Relaxed structures from a DFT study of the aqueous cleavage of the Ga-N bond of Ga(OH)2(H2O)-NHGa(OH)2(H2O) (a cluster model of GaN) by H3PO4; 3 further explicit waters

They can include metastable forms and fragments. Learned potentials proposed many of the starting structures.

The reactants' complex (2 Ga, 18 H, 1 N, 13 O and 1 P atoms, singlet), relaxed in B3LYP-D4 in a continuum of water:
35
pbc="F F F"
O 1.282 -0.899 1.835
Ga 1.145 0.935 1.214
O -0.571 1.502 1.629
O 2.39 1.952 2.088
N 1.367 0.787 -0.713
Ga -0.072 0.02 -1.842
O -0.381 2.021 -2.528
O -1.845 -0.062 -1.271
O 0.193 -1.875 -1.068
O -3.081 -1.529 0.398
P -2.266 -1.788 1.737
O -2.201 -0.386 2.501
O -3.027 -2.746 2.59
O -0.841 -2.183 1.346
O -1.446 3.144 -0.39
O 2.721 -2.263 0.003
O 0.413 -0.441 -3.565
H 0.39 -1.407 1.729
H -0.563 2.091 2.4
H 3.294 1.722 1.825
H -1 2.075 -3.274
H 2.21 0.224 -0.876
H -0.793 2.551 -1.78
H -2.301 0.789 -1.333
H 1.132 -2.086 -0.854
H -0.291 -2.013 -0.201
H -2.575 -0.949 -0.282
H -1.577 0.301 2.112
H 1.924 -1.416 1.276
H -1.146 2.561 0.354
H -1.141 4.034 -0.159
H 3.014 -3.167 0.203
H 3.493 -1.82 -0.384
H 0.558 -1.396 -3.637
H 1.592 1.718 -1.079

The products' complex (2 Ga, 18 H, 1 N, 13 O and 1 P atoms, singlet), relaxed in B3LYP-D4 in a continuum of water:
35
pbc="F F F"
O -0.045 1.202 -2.555
Ga 1.744 0.731 -2.565
O 2.755 1.434 -1.162
O 2.618 1.144 -4.133
N 1.795 -1.24 -2.23
Ga -1.311 -1.174 -0.075
O -1.179 -1.305 -1.899
O -2.42 0.357 0.343
O -1.829 -2.572 0.993
O 0.425 1.369 1.828
P 1.135 0.079 1.517
O 2.615 0.286 1.064
O 1.297 -0.837 2.789
O 0.431 -0.739 0.412
O -1.052 -1.712 3.477
O -0.99 2.369 -0.347
O -2.018 0.854 2.913
H -0.583 0.387 -2.455
H 2.66 2.394 -1.067
H -1.953 1.208 -0.005
H 2.03 1.065 -4.9
H 0.825 -1.593 -2.247
H -1.947 -1.717 -2.322
H 2.697 0.785 0.145
H -2.762 -2.811 0.885
H -1.378 -2.124 2.636
H -2.46 0.508 1.334
H 2.174 -1.454 -1.303
H 0.405 -1.218 3.113
H 2.343 -1.753 -2.926
H -1.515 -0.846 3.496
H -0.562 2.005 -1.175
H -0.365 2.157 0.384
H -1.121 1.188 2.65
H -2.46 1.575 3.386

An intermediate (2 Ga, 18 H, 1 N, 13 O and 1 P atoms, singlet), relaxed in B3LYP-D4 in a continuum of water:
35
pbc="F F F"
O 1.801 -1.188 0.352
Ga 0.688 -1.23 1.856
O -0.89 -2.193 1.544
O 1.489 -1.913 3.364
N 0.087 0.639 1.981
Ga -1.111 1.235 0.535
O -2.387 2.553 0.673
O 0.33 2.445 -0.228
O -2.568 -0.125 1.348
O -0.735 0.652 -3.38
P -0.532 -0.31 -2.257
O -1.125 -1.712 -2.68
O 1.011 -0.505 -1.995
O -1.205 0.052 -0.924
O 2.759 1.379 0.092
O -1.005 -3.493 -0.797
O -0.24 3.204 -2.698
H 1.277 -0.823 -1.063
H -1.06 -2.843 2.243
H 1.26 2.077 -0.193
H 2.348 -1.498 3.532
H -0.408 0.75 2.872
H -2.017 3.414 0.431
H -1.075 -2.422 -1.952
H -2.907 0.135 2.22
H -2.102 -1 1.481
H 0.16 2.772 -1.161
H 0.905 1.253 2.038
H -0.938 -3.02 0.08
H 2.544 0.419 0.189
H 3.331 1.433 -0.689
H 2.406 -1.943 0.3
H -0.192 -4.017 -0.867
H -0.42 2.292 -3.05
H 0.523 3.529 -3.2
